Relaxed surfaces of CsScBe2Al6V2O18 (R-3m)

Miller indices refer to the conventional cell with roughly a = 5.6 Å, c = 38.3 Å. A slab's termination, or an adsorbate's site, needn't be the most stable one. Unless it was free, the lattice is the bulk crystal's, which may come from another functional.

A (0001) slab (12 Al, 4 Be, 2 Cs, 36 O, 2 Sc and 4 V atoms), relaxed in r2SCAN:
60
Lattice="5.6372 0 0 0 9.7639 0 0 0 29.163" pbc="T T F"
Cs 0 0.013 8.496
O 2.819 1.471 9.067
O 0 6.673 9.078
V 2.819 1.617 10.683
V 0 6.522 10.676
O 1.385 2.433 11.277
O 4.252 2.433 11.277
O 0 4.858 11.268
O 1.419 7.348 11.326
O 4.219 7.348 11.326
O 2.819 9.754 11.34
O 2.819 4.887 11.371
O 0 9.759 11.384
Al 0 1.589 12.332
Al 1.444 4.097 12.291
Al 4.194 4.097 12.291
Al 2.819 6.468 12.315
Al 1.376 8.962 12.353
Al 4.261 8.962 12.353
O 0 3.255 13.237
O 2.819 8.136 13.279
O 1.252 0.727 13.484
O 4.385 0.727 13.484
O 2.819 3.422 13.455
O 1.558 5.605 13.468
O 4.079 5.605 13.468
O 0 8.321 13.495
Be 0 0.003 14.309
Be 2.819 4.878 14.268
Sc 2.819 1.627 14.581
Sc 0 6.509 14.581
Be 0 3.252 14.854
Be 2.819 8.14 14.895
O 1.252 2.527 15.679
O 4.385 2.527 15.679
O 0 4.697 15.668
O 1.558 7.414 15.695
O 4.079 7.414 15.695
O 2.819 9.596 15.708
O 0 0 15.926
O 2.819 4.882 15.884
Al 0 1.665 16.831
Al 1.376 4.056 16.81
Al 4.261 4.056 16.81
Al 2.819 6.551 16.848
Al 1.444 8.921 16.872
Al 4.194 8.921 16.872
O 0 3.259 17.779
O 2.819 3.264 17.823
O 1.419 5.671 17.837
O 4.219 5.671 17.837
O 2.819 8.131 17.792
O 1.385 0.822 17.886
O 4.252 0.822 17.886
O 0 8.161 17.895
V 2.819 1.638 18.48
V 0 6.496 18.487
O 2.819 1.784 20.096
O 0 6.346 20.085
Cs 0 3.242 20.667

A (11-20) slab (24 Al, 8 Be, 4 Cs, 72 O, 4 Sc and 8 V atoms), relaxed in r2SCAN with the first 48 atoms held:
120
Lattice="9.7639 0 0 3.2546 12.783 0 0 0 27.6921" pbc="T T F"
Sc 4.882 0 12.437
Be 1.627 0.294 12.437
O 3.078 1.107 12.437
O 8.137 1.32 12.437
Al 9.802 2.259 12.437
O 1.627 3.211 12.437
O 6.531 3.275 12.437
V 4.882 3.888 12.437
O 4.882 5.497 12.437
Cs 1.627 6.391 12.437
O 8.137 7.286 12.437
V 8.137 8.895 12.437
O 6.487 9.508 12.437
O 11.391 9.572 12.437
Al 3.216 10.524 12.437
O 4.882 11.463 12.437
O 9.941 11.676 12.437
Be 11.391 12.489 12.437
O 0.902 1.107 13.693
O 12.116 11.676 13.693
Al 2.422 2.259 13.813
O 8.939 3.275 13.827
O 4.079 9.508 13.827
Al 10.597 10.524 13.813
Al 7.304 2.259 13.879
O 4.057 3.275 13.865
O 8.961 9.508 13.865
Al 5.715 10.524 13.879
O 5.784 1.107 13.999
O 7.235 11.676 13.999
Sc 0 0 15.255
Be 6.509 0.294 15.255
O 7.96 1.107 15.255
O 3.255 1.32 15.255
Al 4.921 2.259 15.255
O 6.509 3.211 15.255
O 1.649 3.275 15.255
V 9.764 3.888 15.255
O 9.764 5.497 15.255
Cs 6.509 6.391 15.255
O 3.255 7.286 15.255
V 3.255 8.895 15.255
O 11.369 9.508 15.255
O 6.509 9.572 15.255
Al 8.098 10.524 15.255
O 9.764 11.463 15.255
O 5.059 11.676 15.255
Be 6.509 12.489 15.255
O 8.756 3.212 8.094
O 4.262 9.571 8.094
O 5.886 1.256 8.299
O 7.133 11.527 8.299
Al 7.331 2.287 8.457
Al 5.688 10.496 8.457
Be 6.533 0.214 9.475
O 8.035 0.988 9.511
V 9.667 3.864 9.504
V 3.351 8.919 9.504
O 4.984 11.795 9.511
Be 6.486 12.569 9.475
O 3.336 1.335 9.633
O 9.575 5.47 9.579
O 3.444 7.313 9.579
O 9.683 11.448 9.633
Al 4.952 2.091 9.691
O 6.458 3.232 9.696
O 1.499 3.315 9.675
O 11.519 9.467 9.675
O 6.56 9.551 9.696
Al 8.067 10.692 9.691
Sc 0 0 9.862
Cs 6.509 6.391 9.876
O 5.876 1.057 10.874
O 7.143 11.726 10.874
Al 2.426 2.316 10.95
O 8.908 3.183 11.005
O 4.09 3.292 10.978
O 8.929 9.491 10.978
O 4.11 9.6 11.005
Al 10.592 10.467 10.95
Al 7.294 2.276 11.066
Al 5.724 10.507 11.066
O 0.902 1.09 11.19
O 12.116 11.693 11.19
O 5.784 1.09 16.502
O 7.234 11.693 16.502
Al 2.413 2.276 16.626
Al 10.606 10.507 16.626
Al 7.308 2.316 16.742
O 4.026 3.183 16.687
O 8.972 3.292 16.714
O 4.047 9.491 16.714
O 8.992 9.6 16.687
Al 5.71 10.467 16.742
O 0.994 1.057 16.818
O 12.025 11.726 16.818
Sc 4.882 0 17.83
Cs 1.627 6.391 17.816
Al 9.834 2.091 18.001
O 1.576 3.232 17.996
O 6.381 3.315 18.017
O 6.637 9.467 18.017
O 11.442 9.551 17.996
Al 3.185 10.692 18.001
O 8.218 1.335 18.059
O 4.693 5.47 18.113
O 8.326 7.313 18.113
O 4.801 11.448 18.059
Be 1.651 0.214 18.217
O 3.153 0.988 18.181
V 4.785 3.864 18.188
V 8.233 8.919 18.188
O 9.866 11.795 18.181
Be 11.368 12.569 18.217
Al 2.449 2.287 19.235
Al 10.57 10.496 19.235
O 1.004 1.256 19.393
O 12.015 11.527 19.393
O 3.874 3.212 19.598
O 9.144 9.571 19.598

A (11-26) slab (24 Al, 8 Be, 4 Cs, 72 O, 4 Sc and 8 V atoms), relaxed in r2SCAN with the first 56 atoms held:
120
Lattice="9.7639 0 0 3.2546 13.9708 0 0 0 29.3736" pbc="T T F"
O 4.157 6.516 12.414
V 8.137 9.567 12.387
Al 8.098 2.806 12.486
O 9.039 6.392 12.695
O 9.764 3.665 12.865
O 5.059 3.86 12.951
Al 5.676 7.521 12.989
Al 10.558 7.494 13.05
O 8.137 11.04 13.037
O 8.961 1.314 13.348
Be 6.509 4.603 13.279
O 4.079 1.299 13.382
Sc 3.255 4.872 13.397
O 2.43 8.446 13.412
O 7.312 8.43 13.447
Cs 4.882 11.858 13.397
Be 9.764 5.141 13.516
Al 5.715 2.25 13.745
Al 0.833 2.223 13.806
O 1.451 5.885 13.844
O 11.391 12.676 13.758
O 6.509 6.08 13.93
O 7.235 3.353 14.1
Al 8.175 6.939 14.309
V 8.137 0.178 14.408
O 2.353 3.229 14.38
O 6.487 0.738 14.655
O 1.627 0.797 14.681
O 9.764 7.81 14.693
O 4.904 7.869 14.719
O 9.039 5.378 14.993
V 3.255 8.43 14.966
Al 3.216 1.668 15.065
O 4.157 5.255 15.273
O 4.882 2.527 15.444
O 9.941 2.722 15.53
Al 5.676 6.357 15.629
Al 10.558 6.384 15.568
O 3.255 9.902 15.615
O 4.079 0.177 15.927
Be 1.627 3.466 15.858
O 8.961 0.162 15.961
Sc 8.137 3.735 15.976
O 2.43 7.293 16.026
O 7.312 7.308 15.991
Cs 9.764 10.72 15.976
Be 4.882 4.004 16.095
Al 0.833 1.113 16.324
O 6.509 11.539 16.337
Al 5.715 1.086 16.385
O 6.332 4.748 16.423
O 1.627 4.943 16.509
O 2.353 2.216 16.679
Al 3.293 5.802 16.888
O 7.235 2.092 16.959
V 6.509 13.011 16.987
O 9.157 3.599 8.117
O 8.089 0.99 8.66
Al 10.556 4.346 8.836
O 2.231 5.382 9.106
V 8.205 2.509 9.173
O 6.654 3.092 9.55
O 1.675 3.018 9.624
Al 3.163 4.076 10.052
O 4.265 7.751 10.134
O 4.767 4.831 10.326
O 9.817 5.201 10.265
Be 1.564 5.879 10.581
O 4.072 2.47 10.725
Al 5.714 8.634 10.712
O 8.988 2.524 10.822
Be 4.851 6.308 10.795
O 7.191 9.562 10.826
Cs 9.695 13.165 10.843
Sc 8.126 5.921 11.032
Al 5.702 3.406 11.107
Al 0.863 3.268 11.238
O 6.373 7 11.212
O 6.601 13.798 11.208
O 1.685 7.217 11.377
O 2.228 4.527 11.559
Al 3.278 7.93 11.737
V 3.291 1.314 11.807
O 7.238 4.403 11.833
O 1.626 1.827 12.123
O 6.502 1.973 12.086
O 4.81 8.98 12.21
O 9.713 8.998 12.25
O 4.933 13.581 17.124
O 9.835 13.599 17.163
O 4.89 6.635 17.287
O 9.765 6.78 17.25
O 4.153 4.205 17.541
Al 8.114 0.678 17.636
V 8.101 7.293 17.566
O 9.163 4.08 17.815
O 9.706 1.39 17.997
Al 10.528 5.339 18.136
O 5.018 1.607 18.161
O 8.045 8.78 18.166
Sc 3.265 2.686 18.341
Al 5.689 5.202 18.267
Cs 4.951 9.413 18.53
O 7.455 13.016 18.547
Be 6.54 2.299 18.578
O 2.403 6.084 18.552
O 7.319 6.137 18.648
Al 8.932 13.944 18.662
Be 9.827 2.728 18.793
O 6.624 3.776 19.048
O 1.574 3.406 19.109
O 7.126 0.857 19.24
Al 8.229 4.532 19.321
O 9.716 5.589 19.75
O 4.737 5.515 19.824
V 3.186 6.099 20.201
O 9.16 3.226 20.267
Al 10.599 4.262 20.538
O 3.302 7.617 20.714
O 2.234 5.008 21.257

A (11-23) slab (24 Al, 8 Be, 4 Cs, 72 O, 4 Sc and 8 V atoms), relaxed in r2SCAN with the first 51 atoms held:
120
Lattice="9.7639 0 0 -1.6273 13.09 0 0 0 28.8373" pbc="T T F"
V 3.255 6.259 12.205
Al 0.794 12.558 12.185
O 1.606 6.857 12.337
O 4.057 0.472 12.353
O 8.939 0.463 12.39
O 6.509 6.92 12.351
Al 8.098 7.85 12.556
O 0 8.766 12.758
O 5.059 8.975 12.804
Be 6.509 9.768 12.979
Sc 3.255 10.055 13.042
Be 0 10.343 13.106
O 1.451 11.136 13.281
O 6.509 11.345 13.327
Al 8.175 12.261 13.529
O 1.627 0.101 13.734
O 6.531 0.164 13.748
O 4.079 6.549 13.732
O -0.803 6.557 13.695
V 4.882 0.762 13.88
Al 5.715 7.553 13.9
Al 0.833 7.539 13.965
O 7.235 8.704 14.031
O 4.882 2.334 14.226
O 2.353 8.638 14.33
Cs 1.627 3.207 14.419
O -0.725 10.866 14.507
O 8.137 4.08 14.611
O 4.157 10.8 14.806
Al 0.794 11.965 14.872
Al 5.676 11.951 14.938
V 8.137 5.652 14.958
O 6.487 6.25 15.09
O 1.627 6.313 15.103
O 2.43 12.947 15.142
O 7.312 12.955 15.106
Al 3.216 7.243 15.309
O 4.882 8.159 15.511
O 0.177 8.368 15.557
Be 1.627 9.161 15.732
Sc 8.137 9.449 15.795
Be 4.882 9.736 15.858
O 6.332 10.529 16.033
O 1.627 10.738 16.079
Al 3.293 11.654 16.281
O 4.079 5.951 16.447
O 8.961 5.942 16.484
O 0.022 12.647 16.5
O 4.882 12.584 16.486
V 0 0.155 16.632
Al 0.833 6.946 16.652
O -0.633 7.867 8.102
Al 0.796 8.686 8.669
O 2.244 9.719 8.726
O 8.254 5.355 9.033
Cs 1.359 4.457 9.328
V 8.203 6.943 9.339
O 4.255 12.204 9.293
O 8.775 1.041 9.509
O 6.615 7.452 9.616
Al 7.325 0.082 9.679
O 1.669 7.489 9.665
Al 3.183 8.614 9.914
O 4.794 9.379 10.025
O 0.091 9.726 9.97
Be 1.599 10.487 10.113
Be 4.894 10.926 10.228
O 6.412 11.684 10.43
Sc 8.126 10.615 10.53
O 1.704 11.95 10.617
Al 3.308 12.701 10.85
O -0.775 7.248 10.939
O 4.041 7.166 10.9
O 1.502 0.742 11.034
V -0.069 1.345 11.032
O 6.458 0.735 11.09
Al 5.696 8.132 11.112
Al 0.841 8.129 11.221
O 2.251 9.36 11.284
O -0.055 2.942 11.354
O 7.232 9.258 11.58
O 4.252 11.433 11.749
O 3.252 4.691 11.833
Cs 6.679 3.844 11.909
O -0.736 11.384 12.063
Al 5.673 12.595 12.221
Al 5.697 6.9 16.65
O 2.366 8.13 16.752
O -0.035 1.728 16.898
O 7.14 8.063 17.062
O 4.156 10.231 17.229
O 3.278 3.475 17.358
Cs 6.232 2.451 17.466
O -0.632 10.148 17.518
Al 0.786 11.405 17.636
O 6.577 5.677 17.747
V 3.292 5.026 17.797
O 1.742 5.692 17.753
Al 5.687 11.375 17.753
O 2.415 12.252 17.871
O 7.327 12.344 17.926
Al 8.075 6.81 18.006
O -0.085 7.561 18.197
Sc 3.257 8.899 18.315
O 4.975 7.803 18.381
Be 6.49 8.578 18.613
Be 0.025 9.02 18.723
O 6.601 10.118 18.795
O 1.531 9.769 18.859
Al 8.212 10.898 18.915
Al 5.69 6.314 19.162
O -0.052 11.987 19.158
O 4.743 11.993 19.213
O 4.269 5.322 19.285
O 7.121 7.311 19.537
V 3.165 12.549 19.514
O 4.846 1.03 19.821
O -0.627 9.759 20.084
Al 0.809 10.818 20.177
O 2.249 11.609 20.739

A (10-11) slab (18 Al, 6 Be, 3 Cs, 54 O, 3 Sc and 6 V atoms), relaxed in r2SCAN with the first 35 atoms held:
90
Lattice="5.6372 0 0 -2.8186 12.8862 0 0 0 30.4956" pbc="T T F"
O -1.256 11.902 12.62
O 1.256 11.902 12.62
O 2.819 1.515 13.033
O 0 1.326 13.235
Be 0 12.8 13.237
O 2.819 9.845 13.635
O 0 9.906 13.605
Al 1.376 2.551 13.741
Al 4.261 2.551 13.741
Cs 0 6.751 14.007
Al -1.376 10.951 14.273
Al 1.376 10.951 14.273
O 0 3.596 14.408
O 2.819 3.657 14.379
Be 0 0.703 14.777
O 0 12.177 14.778
O 2.819 11.988 14.981
O 1.256 1.601 15.394
O 4.381 1.601 15.394
O 2.819 6.07 15.734
V 2.819 4.473 15.937
O -1.428 10.149 16.024
O 1.428 10.149 16.024
Al 0 2.852 16.105
Sc 2.819 0.617 16.428
O 1.39 3.97 16.832
O 4.247 3.97 16.832
Al 2.819 11.267 16.752
V 0 9.646 16.919
O 0 8.049 17.122
O -1.562 12.519 17.463
O 1.562 12.519 17.463
O 0 2.132 17.876
Be 0 0.53 18.08
O 2.819 1.942 18.078
O 0 0.992 8.106
O 2.819 0.692 8.382
Be 2.819 12.449 8.429
O 0 9.353 8.546
Al 1.448 1.781 8.971
Al 4.189 1.781 8.971
O 2.819 8.857 9.012
O 2.819 11.297 9.285
O 0 2.999 9.424
Cs 2.819 6.129 9.444
Al -1.428 9.865 9.37
Al 1.428 9.865 9.37
O 2.819 2.911 9.489
Be 0 12.833 9.894
O 0 11.316 10.148
O 1.54 0.904 10.564
O 4.098 0.904 10.564
O 0 5.401 10.809
V 0 3.81 11.022
O -1.386 9.512 11.225
O 1.386 9.512 11.225
Al 2.819 2.176 11.268
Sc 2.819 12.873 11.735
O 1.421 3.308 11.914
O 4.216 3.308 11.914
Al 0 10.633 11.883
V 2.819 8.99 12.111
O 2.819 7.392 12.319
O 2.819 10.528 18.435
O 0 10.45 18.477
Al 1.425 3.197 18.612
Al 4.213 3.197 18.612
Al -1.44 11.524 19.142
Al 1.44 11.524 19.142
O 2.819 4.23 19.208
O 0 4.219 19.27
Be 2.819 1.342 19.62
O 2.819 12.808 19.62
O 0 12.638 19.759
Cs 2.819 7.8 20.202
O 1.592 2.21 20.282
O 4.046 2.21 20.282
O 0 6.603 20.762
Al 2.819 3.616 20.901
V 0 4.99 20.921
O -1.402 10.786 20.873
O 1.402 10.786 20.873
Sc 0 1.229 21.205
Al 0 12.008 21.487
O 1.435 4.434 21.701
O 4.202 4.434 21.701
V 2.819 11.368 21.941
O -1.509 12.816 22.176
O 1.509 12.816 22.176
O 2.819 10.48 23.239

A (02-21) slab (30 Al, 10 Be, 5 Cs, 90 O, 5 Sc and 10 V atoms), relaxed in r2SCAN with the first 54 atoms held:
150
Lattice="5.6372 0 0 -2.8186 25.6177 0 0 0 28.3731" pbc="T T F"
Al -1.443 14.752 12.007
Al 1.443 14.752 12.007
V 2.819 3.57 12.091
O 2.819 5.176 12.193
O 0 11.354 12.409
O 2.819 11.13 12.572
Be 2.819 12.741 12.675
O -1.562 24.146 12.674
O 1.562 24.146 12.674
O 0 15.717 12.842
O 1.39 2.906 12.875
O 4.247 2.906 12.875
O 2.819 15.652 12.86
Cs 2.819 18.826 13.062
O 1.428 9.127 13.249
O 4.209 9.127 13.249
O 0 21.934 13.282
O 2.819 22 13.264
Be 2.819 24.911 13.449
O 1.562 13.506 13.45
O 4.075 13.506 13.45
O 0 0.904 13.552
O 2.819 0.68 13.715
O 0 6.857 13.931
V 0 8.464 14.033
Al -1.443 22.899 14.117
Al 1.443 22.899 14.117
Al 2.819 10.087 14.175
Sc 0 12.344 14.28
Al 1.443 1.788 14.443
Al 4.194 1.788 14.443
Al 2.819 14.6 14.385
V 0 16.224 14.527
O 0 17.83 14.629
O 2.819 24.008 14.845
O 0 23.783 15.008
O 1.562 11.182 15.11
O 4.075 11.182 15.11
Be 0 25.394 15.111
O 2.819 2.688 15.296
O 0 2.753 15.278
O -1.428 15.56 15.311
O 1.428 15.56 15.311
Cs 2.819 5.862 15.498
O 0 8.97 15.718
O 2.819 9.036 15.7
O -1.39 21.781 15.685
O 1.39 21.781 15.685
O 1.562 0.542 15.886
O 4.075 0.542 15.886
Be 2.819 11.947 15.885
O 2.819 13.558 15.988
O 0 13.334 16.151
O 2.819 19.511 16.367
O 2.819 16.663 8.198
O 2.819 22.312 8.216
O 1.384 9.534 8.406
O 4.253 9.534 8.406
Cs 0 18.621 8.631
Be 0 25.425 8.621
O 2.819 1.277 8.688
O -1.52 14.1 8.74
O 1.52 14.1 8.74
O 0 21.586 8.722
O 0 1.001 8.871
O 2.819 7.222 9.034
V 2.819 8.846 9.083
Al -1.37 22.637 9.08
Al 1.37 22.637 9.08
O 0 24.048 9.066
Al 0 10.208 9.333
V 2.819 15.489 9.29
Sc 2.819 12.608 9.483
Al 0 14.691 9.586
Al 1.377 1.944 9.66
Al 4.26 1.944 9.66
O 2.819 24.048 10.137
O -1.226 11.492 10.182
O 1.226 11.492 10.182
Be 2.819 25.582 10.189
O 0 2.954 10.394
O 2.819 3.038 10.365
O -1.393 15.835 10.401
O 1.393 15.835 10.401
Cs 0 6.33 10.63
O 2.819 9.332 10.826
O 0 9.311 10.888
O -1.448 22.067 10.878
O 1.448 22.067 10.878
Be 0 12.203 11.016
O 1.28 0.776 11.053
O 4.357 0.776 11.053
O 0 13.796 11.16
O 2.819 13.629 11.254
O 0 19.766 11.54
V 0 21.378 11.603
Al 1.393 10.219 11.695
Al 4.244 10.219 11.695
Al 2.819 23.066 11.698
Al 0 1.926 11.976
Sc 0 25.294 11.999
V 2.819 21.104 16.484
Al 1.443 9.897 16.584
Al 4.195 9.897 16.584
Al 0 22.728 16.592
Sc 2.819 25.071 16.733
Al 2.819 1.641 16.869
Al -1.394 14.451 16.896
Al 1.394 14.451 16.896
V 0 3.315 16.973
O 0 4.909 16.952
O 2.819 11.068 17.284
O 0 10.879 17.39
O -1.276 23.838 17.495
O 1.276 23.838 17.495
Be 0 12.461 17.562
O 1.45 2.635 17.709
O 4.187 2.635 17.709
O 0 15.383 17.667
O 2.819 15.363 17.726
O 1.392 8.853 18.138
O 4.245 8.853 18.138
Cs 0 18.333 18.204
O 2.819 21.576 18.202
O 0 21.665 18.173
O 2.819 0.579 18.348
Be 0 24.663 18.348
O -1.227 13.208 18.373
O 1.227 13.208 18.373
O 0 0.316 18.924
Al -1.369 22.679 18.909
Al 1.369 22.679 18.909
Al 0 9.928 18.973
Sc 2.819 12.03 19.1
Al 0 14.467 19.226
V 2.819 9.193 19.277
Al 1.412 1.856 19.452
Al 4.225 1.856 19.452
V 2.819 15.849 19.473
O 2.819 17.478 19.516
O 0 23.642 19.674
O 1.507 10.603 19.793
O 4.13 10.603 19.793
Be 2.819 24.768 19.777
O 2.819 23.301 19.883
O 0 2.585 20.057
O -1.379 15.176 20.142
O 1.379 15.176 20.142
O 2.819 2.046 20.39
O 2.819 8.119 20.418
